Relaxed surfaces of Zr3SiC (Cmcm)

Miller indices refer to the conventional cell with roughly a = 3.5 Å, b = 11.3 Å, c = 8.9 Å. A slab's termination, or an adsorbate's site, needn't be the most stable one. Unless it was free, the lattice is the bulk crystal's, which may come from another functional.

A (130) slab (6 C, 6 Si and 18 Zr atoms), relaxed in RPBE:
30
Lattice="7.7132 0 0 0 8.8755 0 0 0 21.3931" pbc="T T F"
Si 2.079 6.657 7.466
Zr 7.512 4.889 7.906
Zr 4.834 6.657 7.901
Zr 7.512 8.425 7.906
C 5.326 0.007 8.196
C 5.326 4.43 8.196
Si 0.852 2.219 8.383
Zr 3.079 0.42 8.47
Zr 3.079 4.018 8.47
Zr 5.812 2.219 8.748
Si 7.345 6.657 9.982
Zr 2.438 6.657 10.263
Zr 5.213 4.925 10.566
Zr 5.213 8.388 10.566
C 2.944 0 10.697
C 2.944 4.438 10.697
Zr 0.676 0.487 10.828
Zr 0.676 3.951 10.828
Zr 3.451 2.219 11.13
Si 6.257 2.219 11.411
Zr 0.077 6.657 12.645
Zr 2.81 4.858 12.923
Zr 2.81 8.455 12.923
Si 5.037 6.657 13.01
C 0.563 4.445 13.197
C 0.563 8.868 13.197
Zr 6.09 0.451 13.487
Zr 1.055 2.219 13.492
Zr 6.09 3.987 13.487
Si 3.81 2.219 13.927

A (130) slab with O added as an adsorbate (6 C, 1 O, 6 Si and 18 Zr atoms), relaxed in RPBE with the first 16 atoms held:
31
Lattice="7.7132 0 0 0 8.8755 0 0 0 21.3931" pbc="T T F"
Si 2.079 6.657 6.216
Zr 7.512 4.889 6.656
Zr 4.834 6.657 6.651
Zr 7.512 8.425 6.656
C 5.326 0.007 6.946
C 5.326 4.43 6.946
Si 0.852 2.219 7.133
Zr 3.079 0.42 7.22
Zr 3.079 4.018 7.22
Zr 5.812 2.219 7.498
Si 7.345 6.657 8.732
Zr 2.438 6.657 9.013
Zr 5.213 4.925 9.316
Zr 5.213 8.388 9.316
C 2.944 0 9.447
C 2.944 4.438 9.447
Zr 0.672 0.487 9.59
Zr 0.672 3.951 9.59
Zr 3.455 2.219 9.87
Si 6.235 2.22 10.134
Zr 0.065 6.657 11.408
Zr 2.833 4.847 11.674
Zr 2.833 8.465 11.674
Si 5.039 6.656 11.812
C 0.588 4.46 11.882
C 0.587 8.854 11.882
Zr 6.146 0.554 12.315
Zr 6.148 3.887 12.316
Zr 1.011 2.219 12.351
Si 3.686 2.219 12.625
O 6.886 2.22 13.377
